Relaxed structures: R-3m La2GeI2(0001) on Fm-3m BaF2(111)

1 cell of La2GeI2(0001) on 1 of BaF2(111), with [11-20] along [10-1]; the film is strained by −2.8% and −2.8% in the plane and +2.6% along its normal. The learned potential PET-MAD placed the film on the substrate, for up to three pairs of terminations. DFT then relaxed up to 6 Å on each side of the interface, with the rest of the substrate held and the rest of the film rigid, and the same atoms of each slab alone.

The interface (6 Ba, 12 F, 3 Ge, 6 I and 6 La atoms), relaxed in r2SCAN+rVV10:
33
Lattice="4.3524 0 0 -2.1762 3.7693 0 0 0 64.8" pbc="T T F"
F 2.177 3.768 6.502
Ba 2.173 1.251 7.327
F -0.001 2.509 8.234
F 2.177 1.258 9.971
Ba -0.005 2.512 10.88
F 0 0 11.782
F 0 2.513 13.559
Ba 0 0 14.447
F 2.176 1.256 15.335
F 0 0 17.112
Ba 2.176 1.256 18.001
F 0 2.513 18.889
F 2.176 1.256 20.666
Ba -0.003 2.513 21.57
F 4.35 0.002 22.473
F -0.001 2.519 24.214
Ba 0 0.008 25.122
F 2.178 1.264 25.934
I 0.015 2.53 28.453
La 2.194 1.273 30.549
Ge 0.015 0.016 32.252
La 0.017 2.534 33.973
I 2.193 1.277 36.099
I 0.017 0.021 39.51
La 0.017 2.534 41.637
Ge 2.194 1.276 43.355
La 0.017 0.021 45.07
I 0.017 2.534 47.196
I 2.193 1.277 50.607
La 0.017 0.021 52.734
Ge 0.015 2.532 54.461
La 2.191 1.281 56.17
I 0.016 0.028 58.298

The strained slab of R-3m La2GeI2(0001) alone (3 Ge, 6 I and 6 La atoms), relaxed in r2SCAN+rVV10:
15
Lattice="4.3524 0 0 -2.1762 3.7693 0 0 0 43.2" pbc="T T F"
I 0.013 2.535 6.659
La 2.183 1.283 8.778
Ge 0.012 0.022 10.5
La 0.017 2.534 12.219
I 2.193 1.277 14.346
I 0.017 0.021 17.756
La 0.017 2.534 19.883
Ge 2.194 1.276 21.601
La 0.017 0.021 23.316
I 0.017 2.534 25.442
I 2.193 1.277 28.853
La 0.017 0.021 30.98
Ge 0.015 2.532 32.707
La 2.191 1.281 34.416
I 0.016 0.028 36.544
